Relaxed structures: amorphous Pb36La14Te50 oxide

A learned potential made each cell by melting and quenching, and DFT then relaxed it at 0 K.

A cell of the glass, with its volume free (La6O61Pb14Te19), relaxed in r2SCAN+rVV10:
100
Lattice="12.1863 0 0 0 12.1863 0 0 0 12.1863" pbc="T T T"
O 4.446 10.442 0.232
Te 9.91 7.111 0.275
O 4.861 7.229 0.413
Te 11.792 10.717 0.421
O 0.294 5.655 0.459
Pb 6.34 1.262 0.725
Pb 10.601 2.11 0.742
O 8.203 2.686 0.702
O 2.515 0.701 1.023
La 6.371 8.876 1.18
O 9.882 12.104 1.197
La 4.607 5.206 1.553
O 7.424 11.03 1.736
O 5.301 2.957 1.911
O 9.459 6.353 1.939
O 9.799 9.46 2.041
Pb 3.116 10.848 2.033
Te 1.728 1.967 2.18
Te 0.661 5.654 2.286
O 2.51 6.073 2.314
O 0.029 1.295 2.44
O 6.479 6.781 2.404
Pb 8.078 4.313 2.53
Te 9.086 11.089 2.577
O 10.259 3.384 2.742
O 12.167 7.309 2.755
O 4.98 0.076 2.876
O 5.062 9.576 3.215
O 2.554 1.188 3.695
O 7.745 8.786 3.711
La 10.034 7.763 3.867
Pb 4.867 2.256 3.959
O 5.029 5.369 4.016
O 2.876 3.78 4.114
Te 5.811 11.06 4.114
Te 6.599 7.349 4.199
O 8.253 2.741 4.431
Te 10.121 2.6 4.457
Te 3.329 5.452 4.802
O 8.046 6.271 4.762
O 11.276 9.571 4.841
O 10.467 4.205 5.361
O 4.515 11.333 5.428
O 0.566 2.443 5.611
O 11.565 7.071 5.765
Te 0.546 8.568 5.841
Te 2.13 1.506 5.9
O 1.403 11.99 6.012
Pb 11.335 11.547 6.233
Pb 0.286 4.733 6.305
O 3.927 4.885 6.488
O 7.381 10.725 6.492
Pb 6.579 4.795 6.707
O 4.35 8.293 6.667
Pb 3.38 10.273 7.126
Te 6.246 8.538 7.344
O 12.081 9.687 7.275
O 1.458 7.717 7.428
Te 8.172 12.141 7.362
Pb 9.639 7.183 7.811
O 10.895 1.734 7.879
O 2.198 1.764 8.014
O 6.798 2.806 7.996
Te 9.516 3.545 7.968
O 5.881 6.721 8.008
O 11.055 4.671 8.091
O 8.424 5.165 8.246
La 3.245 6.512 8.174
O 9.509 11.183 8.289
O 5.402 9.863 8.44
O 1.727 4.538 8.727
O 7.768 8.416 8.821
O 7.103 0.191 8.922
Te 5.571 1.779 8.938
O 4.3 3.42 8.911
O 0.286 11.871 9.167
Te 2.462 2.975 9.434
O 11.021 7.364 9.535
La 0.463 9.05 9.53
Te 11.226 1.048 9.619
O 9.519 3.135 9.817
O 3.132 9.952 9.898
O 0.268 2.439 10.14
O 4.205 7.343 10.095
O 1.574 7.012 10.176
Pb 8.523 10.147 10.24
La 12.02 5.351 10.296
Pb 6.52 6.947 10.329
Te 4.835 10.513 10.493
O 6.096 2.165 10.679
Pb 1.983 12.17 10.825
O 6.167 9.236 10.93
Pb 7.857 3.984 11.04
O 10.847 9.948 11.171
O 9.748 5.496 11.494
Te 3.059 7.179 11.61
O 3.218 5.303 11.739
O 1.263 10.189 11.78
O 12.087 0.256 11.89
O 8.253 7.903 12.021

A cell of the glass, with its volume free (La6O63Pb14Te20), relaxed in r2SCAN+rVV10:
103
Lattice="12.2489 0 0 0 12.2489 0 0 0 12.2489" pbc="T T T"
Te 0.245 5.71 0.094
Te 8.421 6.893 0.139
Te 2.86 10.851 0.249
O 6.623 7.486 0.334
Pb 4.49 5.629 0.392
O 2.132 5.975 0.442
O 3.842 9.245 0.527
Te 0.607 1.483 0.551
O 6.092 3.633 0.625
O 7.193 10.531 0.611
La 11.267 9.796 0.753
Pb 5.878 0.139 0.936
O 9.031 3.549 1.051
O 9.281 8.236 1.116
O 12.216 7.483 1.155
O 12.231 12.204 1.428
Pb 9.601 1.044 1.541
O 3.736 3.609 1.722
Pb 2.166 7.838 2.001
O 9.68 10.791 2.183
Te 7.885 10.264 2.406
Te 9.159 4.365 2.721
O 10.915 4.995 2.703
O 7.417 12.133 2.66
O 3.743 6.034 2.788
Pb 5.588 3.069 2.94
O 0.314 9.549 2.881
O 4.502 1.086 3.009
Te 2.715 4.481 3.067
O 5.45 10.405 3.15
Pb 11.199 7.315 3.39
O 1.787 2.127 3.519
Te 2.79 0.591 3.675
O 9.518 2.774 3.656
Te 4.664 8.899 4.037
O 1.081 6.619 4.107
O 6.202 7.838 4.087
O 3.839 3.816 4.449
Te 0.143 10.478 4.511
Pb 6.162 11.863 4.948
Pb 12.18 4.094 5.026
O 8.091 10.481 5.016
O 1.836 10.066 5.227
Pb 8.329 7.998 5.25
O 11.306 9.223 5.325
O 3.282 0.672 5.499
Pb 5.773 5.768 5.541
O 3.597 7.16 5.5
Pb 8.244 2.419 5.66
O 4.866 9.791 5.688
O 10.72 5.742 5.827
O 8.113 4.618 5.903
Te 1.788 7.035 5.901
O 1.711 5.176 6.353
Te 9.331 10.946 6.515
O 0.868 2.586 6.716
La 3.465 2.858 6.785
O 6.859 7.292 6.757
O 10.086 3.136 6.86
O 5.853 1.999 6.985
La 3.042 11.024 7.133
Te 9.695 5 7.219
O 8.744 9.303 7.22
O 8.147 12.232 7.218
Te 11.896 1.289 7.274
O 5.536 11.393 7.397
O 4.702 4.98 7.568
O 0.895 12.139 7.633
La 6.379 9.09 8.022
O 2.362 7.103 8.323
Te 5.917 0.723 8.364
O 11.318 4.89 8.43
O 4.063 9.379 8.531
O 4.021 0.886 8.596
O 10.246 11.205 8.596
O 2.627 3.134 8.804
O 1.522 9.701 8.809
La 1.379 4.994 8.961
O 11.705 1.583 9.114
Te 5.47 5.396 9.236
O 5.374 7.257 9.382
Te 2.76 8.462 9.526
O 7.674 10.516 9.791
La 0.115 11.257 9.863
Te 8.963 11.858 9.883
Te 10.707 7.369 10.049
O 5.926 2.525 10.321
Pb 10.731 3.351 10.313
O 3.973 5.06 10.315
Pb 3.439 2.103 10.548
O 8.658 7.645 10.626
O 0.417 6.76 10.657
O 11.152 9.031 10.724
O 0.506 4.086 10.987
O 3.83 11.359 11.009
O 1.301 0.625 11.273
O 10.163 11.474 11.297
Pb 5.9 9.253 11.428
Te 7.269 3.062 11.536
O 10.427 6.119 11.49
O 1.295 10.062 11.798
O 7.66 1.332 12.205
O 11.169 1.951 12.161

A cell of the glass, with its volume free (La4O60Pb14Te20), relaxed in r2SCAN+rVV10:
98
Lattice="12.0503 0 0 0 12.0503 0 0 0 12.0503" pbc="T T T"
O 1.595 1.285 0.044
O 2.729 4.283 0.085
O 7.062 9.795 0.062
Te 2.593 8.593 0.331
Te 4.444 3.605 0.454
O 6.549 2.14 0.64
O 4.134 9.684 0.641
O 1.338 9.937 0.692
Pb 10.484 1.987 0.977
O 8.044 7.545 1.026
O 10.366 9.73 1
O 9.178 3.908 1.113
O 8.723 0.485 1.32
O 3.827 2.101 1.519
Pb 1.098 4.996 1.634
O 0.144 7.525 1.65
Te 2.041 1.237 1.92
Te 7.24 1.285 2.135
O 6.313 11.683 2.089
O 12.009 0.208 2.337
O 1.111 2.783 2.344
Te 11.698 9.212 2.273
La 8.289 9.868 2.289
O 2.92 5.819 2.844
Pb 4.28 10.413 2.77
O 5.937 8.895 2.92
O 10.109 2.031 3.296
O 10.175 8.515 3.337
Pb 9.538 6.041 3.732
O 9.682 11.301 3.774
Te 11.031 0.524 3.918
O 2.977 8.523 3.893
O 11.806 5.034 4.122
O 7.049 6.638 4.289
Te 2.517 6.742 4.41
O 2.169 1.215 4.461
Te 6.235 8.275 4.707
O 7.803 9.303 4.742
Pb 5.963 4.666 4.857
Te 0.136 3.455 5.047
O 0.42 8.698 5.037
O 8.358 4.413 5.078
O 4.128 6.391 5.362
Te 1.7 10 5.426
O 1.884 3.865 5.598
Pb 10.109 9.308 5.6
Pb 6.502 0.187 5.691
Te 3.147 2.042 5.795
O 9.841 6.888 5.915
O 4.294 0.399 6.043
O 6.877 2.471 6.224
Te 8.718 2.962 6.208
O 11.206 3.794 6.648
O 2.78 9.225 6.804
O 5.685 10.179 6.766
Te 11.51 6.584 6.933
O 0.654 10.73 6.855
O 6.034 5.243 7.088
O 2.127 1.482 7.286
Pb 11.677 0.55 7.634
Pb 4.295 7.15 7.598
O 6.716 7.931 7.613
O 11.23 8.314 7.589
O 8.627 3.889 7.845
O 6.825 0.069 7.947
Pb 3.864 11.141 7.913
Te 6.948 9.78 8.133
O 9.369 1.276 8.377
O 10.583 5.855 8.39
La 8.204 6.233 8.381
Te 5.455 4.08 8.537
O 1.291 6.744 8.495
O 3.822 4.976 8.61
O 1.23 3.985 9.044
La 0.87 9.182 9.006
Te 7.698 1.313 9.227
La 10.79 3.659 9.244
O 11.407 11.156 9.404
O 5.649 9.82 9.482
Pb 2.51 2.148 9.606
O 6.463 5.137 9.694
O 0.14 1.595 9.904
Te 1.736 5.574 9.928
O 1.898 11.491 10.026
O 8.057 7.911 10.266
O 7.775 11.946 10.429
O 9.191 5.125 10.523
O 2.647 8.537 10.527
O 11.39 8.477 10.551
Pb 9.725 9.976 10.708
O 8.905 2.547 10.778
O 4.708 2.938 10.787
O 0.097 5.384 10.899
Te 0.384 12.039 10.953
Pb 5.67 11.404 11.354
Te 8.088 4.041 11.641
Te 6.851 7.954 11.721
Pb 10.613 6.859 11.856

A cell of the glass, with its volume free (La6O61Pb14Te19), relaxed in r2SCAN+rVV10:
100
Lattice="12.2448 0 0 0 12.2448 0 0 0 12.2448" pbc="T T T"
Te 4.951 1.076 0.112
O 4.773 6.001 0.179
O 7.712 7.027 0.525
O 7.262 3.316 0.576
O 0.361 0.678 0.681
O 6.879 0.692 0.684
O 10.613 2.585 0.678
Pb 10.489 0.248 1.132
Te 2.07 0.099 1.326
O 10.791 5.819 1.328
O 12.115 8.57 1.32
O 2.76 8.526 1.367
O 8.346 10.279 1.466
O 4.454 12.165 1.528
La 9.686 7.856 1.706
Te 7.912 2.086 1.837
Pb 6.387 5.111 1.934
Pb 5.099 8.323 2.258
O 2.286 1.516 2.493
O 4.43 3.641 2.463
Te 3.045 4.909 2.534
Te 1.307 8.638 2.545
O 8.498 3.68 2.966
O 4.241 6.281 3.028
O 1.222 6.838 3.037
O 6.54 1.999 3.112
Pb 10.643 4.465 3.09
O 10.781 0.883 3.272
O 7.436 8.49 3.339
Te 8.173 10.211 3.347
O 9.926 9.616 3.545
La 4.364 1.077 3.705
O 9.409 6.383 3.696
O 3.033 11.171 3.998
O 2.633 4.704 4.346
O 6.677 5.829 4.426
O 4.322 8.606 4.419
O 5.563 11.263 4.725
Te 10.299 0.31 4.979
O 8.728 1.291 5.231
La 7.367 3.265 5.17
Te 8.19 6.684 5.155
Te 4.041 10.259 5.296
Pb 1.064 3.342 5.359
O 3.114 2.027 5.544
Te 0.129 7.246 5.475
La 4.215 6.302 5.554
O 5.672 1.651 5.728
O 11.982 5.437 5.776
O 11.439 1.416 5.946
O 1.93 7.316 5.994
O 5.169 4.136 6.147
O 8.675 5.113 6.122
O 6.112 9.574 6.722
Pb 6.751 12.012 6.666
Pb 1.105 0.027 6.873
Te 4.341 2.569 6.875
O 6.334 6.836 7.042
O 2.618 4.087 7.177
O 11.831 7.737 7.227
O 4.488 12.169 7.432
O 3.973 7.897 7.498
O 7.129 2.105 7.917
O 12.192 3.407 7.871
Te 5.699 8.379 8.065
O 1.943 1.659 8.246
Pb 11.176 5.5 8.163
O 11.7 11.939 8.348
Pb 6.984 5.055 8.383
O 2.185 10.614 8.433
Pb 10.518 1.626 8.458
La 1.756 7.956 8.467
Te 1.631 3.565 8.731
O 1.11 5.665 8.838
Te 3.69 11.635 9.04
O 4.727 10.061 9.289
O 4.915 5.246 9.609
Te 7.271 1.997 9.781
O 8.195 0.378 9.914
O 8.727 3.159 9.942
O 0.063 8.84 9.955
Te 10.375 8.765 10.031
O 8.014 6.192 10.074
Pb 0.264 11.382 10.312
O 11.699 1.592 10.494
O 3.298 7.477 10.459
O 8.115 8.85 10.609
O 11.485 4.37 10.932
Te 3.693 5.678 10.939
O 10.27 10.42 10.927
O 5.323 12.036 11.043
Te 6.904 7.466 11.116
O 10.446 7.533 11.478
Pb 3.774 9.564 11.55
La 7.517 10.946 11.559
Pb 9.177 4.723 11.673
Te 12.152 2.819 11.833
O 2.853 0.816 11.975
O 5.869 9.209 12.044
Pb 0.153 6.545 12.156

A cell of the glass, with its volume free (La6O61Pb14Te19), relaxed in r2SCAN+rVV10:
100
Lattice="12.1791 0 0 0 12.1791 0 0 0 12.1791" pbc="T T T"
Te 0.12 7.509 0.012
O 6.57 11.346 0.029
O 2.232 0.116 0.285
O 10.359 2.892 0.266
O 9.14 9.988 0.27
Te 3.944 7.444 0.448
O 10.638 6.806 0.702
O 5.522 8.436 0.777
Pb 8.454 7.931 1.006
Te 2.329 1.767 1.179
O 4.185 2.047 1.239
O 11.901 11.322 1.559
O 7.954 5.297 1.757
Te 6.57 4.011 1.919
O 4.591 11.307 2.009
O 5.126 5.165 2.069
Pb 10.34 5.033 2.253
Te 6.228 12.152 2.41
Pb 2.109 10.917 2.648
O 1.931 0.994 2.847
Te 10.979 10.279 2.767
O 7.053 10.506 2.816
Pb 2.872 5.442 3.088
Pb 5.43 8.904 3.103
O 9.748 11.493 3.483
O 6.935 3.325 3.608
O 9.648 6.715 3.71
O 0.081 5.474 3.772
Pb 10.172 1.557 3.991
O 7.345 8.188 4.003
O 0.113 10.503 4.114
O 5.925 0.315 4.236
O 2.212 3.612 4.276
O 4.462 6.403 4.438
Te 7.963 6.5 4.55
O 1.891 7.328 4.558
Te 0.016 7.064 4.773
O 2.783 11.593 4.791
Te 3.306 2.172 4.902
Pb 8.108 10.85 5.151
O 8.672 0.85 5.348
O 9.91 4.174 5.609
La 6.785 2.16 5.727
O 11.414 1.377 5.837
La 0.196 3.663 5.826
Te 4.256 10.84 5.79
O 4.482 3.278 5.862
Te 3.737 7.202 5.952
O 1.979 1.809 6.2
La 0.769 11.688 6.218
O 8.484 7.06 6.281
O 12.156 6.176 6.411
O 7.179 4.497 6.507
O 10.285 10.634 6.498
O 4.719 0.298 6.607
O 2.92 5.689 6.719
O 2.841 10.328 6.982
O 5.291 6.825 7.067
Te 8.936 4.53 7.19
O 5.239 9.846 7.45
O 7.467 0.057 7.554
O 8.738 2.712 7.592
La 9.919 0.767 7.753
La 4.973 4.475 7.946
Te 10.521 9.398 7.911
O 0.219 9.587 7.876
O 5.723 2.189 8.007
Pb 7.014 7.904 8.021
O 0.437 3.846 8.087
O 0.214 0.324 8.415
Pb 1.406 5.992 8.433
Te 5.883 0.396 8.498
Te 3.819 9.345 8.698
Pb 1.877 2.021 8.882
O 6.786 5.768 9.104
O 3.003 4.513 9.23
O 10.17 10.691 9.214
O 2.909 10.771 9.573
Pb 0.578 10.691 9.92
O 10.053 2.002 9.988
O 5.176 9.454 10.018
O 6.976 1.165 10.089
Pb 11.586 4.223 10.359
O 11.845 8.167 10.535
O 8.747 4.451 10.595
O 4.308 0.946 10.69
O 5.376 3.553 10.667
O 0.826 2.607 10.873
Te 7.23 5.619 10.918
O 8.136 7.242 10.996
O 4.361 6.498 11.076
Te 8.205 11.099 11.295
Te 8.865 2.494 11.359
Pb 3.186 4.463 11.369
Te 5.705 1.881 11.462
O 0.923 5.868 11.712
La 4.22 10.849 11.723
Pb 11.66 0.937 11.761
O 9.073 0.471 12.018
O 2.888 8.844 11.976

A cell of the glass, with its volume free (La4O60Pb14Te20), relaxed in r2SCAN+rVV10:
98
Lattice="11.9771 0 0 0 11.9771 0 0 0 11.9771" pbc="T T T"
O 1.194 7.736 0.162
Pb 8.708 6.329 0.493
Te 9.522 2.184 0.623
O 3.351 5.329 0.609
O 6.169 5.635 0.809
O 7.613 8.335 0.815
Te 3.143 3.167 0.885
O 10.546 7.775 0.985
O 5.356 10.412 1.046
O 3.015 1.182 1.091
O 10.061 0.603 1.498
Te 0.167 6.948 1.58
Pb 9.304 10.119 1.677
La 0.773 0.556 1.807
O 11.718 2.974 1.882
O 8.421 2.888 1.999
O 4.516 3.227 2.197
Pb 4.639 0.28 2.42
Te 6.567 8.091 2.496
O 7.726 6.61 2.796
O 0.709 8.279 2.799
La 6.682 4.278 2.882
O 2.818 11.184 3.127
O 10.616 5.992 3.164
O 7.599 9.525 3.178
Pb 7.942 0.75 3.354
O 1.363 4.746 3.426
O 0.092 11.003 3.523
Te 0.009 3.481 3.676
O 1.208 1.983 3.834
Pb 3.268 8.981 3.838
O 5.173 5.443 4.262
O 6.479 2.374 4.449
Te 11.642 9.419 4.362
Pb 3.389 3.614 4.534
Te 9.479 6.57 4.543
O 9.535 11.109 4.554
O 6.16 7.963 4.676
O 8.482 4.993 4.776
O 9.367 1.751 4.86
O 4.084 1.309 5.111
O 6.494 11.712 5.11
Pb 2.145 0.012 5.243
O 1.355 9.102 5.175
Pb 1.277 6.301 5.606
O 3.935 10.254 5.62
Pb 7.706 9.709 5.696
Te 10.24 0.336 5.826
Te 5.414 6.56 5.763
Te 5.769 1.246 5.949
O 10.793 6.352 5.931
O 3.693 7.242 5.854
O 1.202 3.989 6.23
O 11.32 10.227 6.252
Pb 8.377 3.302 6.431
O 4.472 4.242 6.673
O 8.947 0.102 7.146
O 10.594 3.64 7.19
O 6.005 9.181 7.328
O 8.662 7.608 7.449
Te 4.325 10.036 7.447
Te 0.41 3.016 7.625
O 1.842 10.98 7.64
O 4.895 11.834 7.616
Te 0.617 9.602 7.663
O 1.261 6.616 7.887
O 2.575 2.604 8.217
La 10.272 5.826 8.276
Te 3.925 3.909 8.424
O 7.955 5.013 8.425
O 8.157 2.334 8.771
O 5.235 2.629 8.828
Te 7.579 7.94 8.923
O 11.5 10.367 9
O 0.4 4.221 9.092
O 8.207 9.676 9.267
La 8.277 0.135 9.545
Te 1.475 6.837 9.723
O 2.027 8.646 9.668
Pb 4.081 0.965 9.925
Te 7.879 3.788 9.889
O 11.584 7.115 9.912
O 8.895 7.228 10.155
Te 0.283 0.279 10.257
O 9.695 4.212 10.314
O 10.422 0.441 10.419
O 5.969 11.643 10.44
Pb 10.463 9.044 10.69
O 4.138 3.004 11.29
O 0.562 1.799 11.444
O 8.091 1.81 11.444
Pb 11.885 3.944 11.366
Te 6.365 10.071 11.489
Te 4.783 5.931 11.551
O 0.601 11.078 11.702
O 4.452 7.753 11.765
Pb 2.684 9.356 11.811
O 8.024 10.885 11.932
